Relaxed crystal structures

HgGa2Se2 (R-3m), relaxed in r2SCAN+rVV10:
{"group": "R-3m", "cell": {"a": 3.74, "c": 32.624}, "sites": [["Hg", "3a", 0, 0, 0], ["Ga", "6c", 0, 0, 0.4628], ["Se", "6c", 0, 0, 0.2396]]}

Li2MgSe2 (P-3m1), relaxed in r2SCAN+rVV10:
{"group": "P-3m1", "cell": {"a": 4.031, "c": 6.571}, "sites": [["Mg", "1a", 0, 0, 0], ["Li", "2d", "1/3", "2/3", 0.6284], ["Se", "2d", "1/3", "2/3", 0.2325]]}

Li2BeSe2 (Ibam), relaxed in r2SCAN+rVV10:
{"group": "Ibam", "cell": {"a": 5.929, "b": 10.452, "c": 5.465}, "sites": [["Be", "4a", 0, 0, 0.25], ["Li", "8j", 0.1546, 0.3661, 0], ["Se", "8j", 0.2167, 0.1186, 0]]}

K2BeSe2 (Ibam), relaxed in r2SCAN+rVV10:
{"group": "Ibam", "cell": {"a": 6.724, "b": 12.858, "c": 6.053}, "sites": [["Be", "4a", 0, 0, 0.25], ["K", "8j", 0.1708, 0.3551, 0], ["Se", "8j", 0.1755, 0.0976, 0]]}

Li2MgSe2 (P3m1), relaxed in r2SCAN+rVV10:
{"group": "P3m1", "cell": {"a": 4.194, "c": 6.622}, "sites": [["Li", "1a", 0, 0, 0.01], ["Li", "1c", "2/3", "1/3", 0.2929], ["Mg", "1b", "1/3", "2/3", 0.5839], ["Se", "1b", "1/3", "2/3", 0.1956], ["Se", "1c", "2/3", "1/3", 0.71]]}

Li2MgSe2 (R3m), relaxed in r2SCAN+rVV10:
{"group": "R3m", "cell": {"a": 4.24, "c": 20.727}, "sites": [["Li", "3a", 0, 0, 0.124], ["Li", "3a", 0, 0, 0.8744], ["Mg", "3a", 0, 0, 0.6337], ["Se", "3a", 0, 0, 0.5074], ["Se", "3a", 0, 0, 0.0017]]}

Li2CaSe2 (P-3m1), relaxed in r2SCAN+rVV10:
{"group": "P-3m1", "cell": {"a": 4.189, "c": 6.878}, "sites": [["Ca", "1a", 0, 0, 0], ["Li", "2d", "1/3", "2/3", 0.6245], ["Se", "2d", "1/3", "2/3", 0.2489]]}

Li2MgSe2 (R3m), relaxed in r2SCAN+rVV10:
{"group": "R3m", "cell": {"a": 4.152, "c": 40.414}, "sites": [["Li", "3a", 0, 0, 0.0952], ["Li", "3a", 0, 0, 0.8045], ["Li", "3a", 0, 0, 0.5138], ["Li", "3a", 0, 0, 0.6434], ["Mg", "3a", 0, 0, 0.3691], ["Mg", "3a", 0, 0, 0.929], ["Se", "3a", 0, 0, -0.0048], ["Se", "3a", 0, 0, 0.7359], ["Se", "3a", 0, 0, 0.1566], ["Se", "3a", 0, 0, 0.5786]]}

Na2BeSe2 (P-4m2), relaxed in r2SCAN:
{"group": "P-4m2", "cell": {"a": 3.913, "c": 6.446}, "sites": [["Be", "1a", 0, 0, 0], ["Na", "2g", 0, 0.5, 0.6659], ["Se", "2g", 0, 0.5, 0.2001]]}

Li2MgSe2 (R3m), relaxed in r2SCAN+rVV10:
{"group": "R3m", "cell": {"a": 4.117, "c": 60.075}, "sites": [["Li", "3a", 0, 0, 0.0668], ["Li", "3a", 0, 0, 0.7624], ["Li", "3a", 0, 0, 0.1756], ["Li", "3a", 0, 0, 0.8706], ["Li", "3a", 0, 0, 0.5659], ["Li", "3a", 0, 0, 0.6535], ["Mg", "3a", 0, 0, 0.3601], ["Mg", "3a", 0, 0, 0.4688], ["Mg", "3a", 0, 0, 0.9549], ["Se", "3a", 0, 0, 0.0001], ["Se", "3a", 0, 0, 0.7168], ["Se", "3a", 0, 0, 0.1085], ["Se", "3a", 0, 0, 0.8254], ["Se", "3a", 0, 0, 0.2174], ["Se", "3a", 0, 0, 0.6103]]}
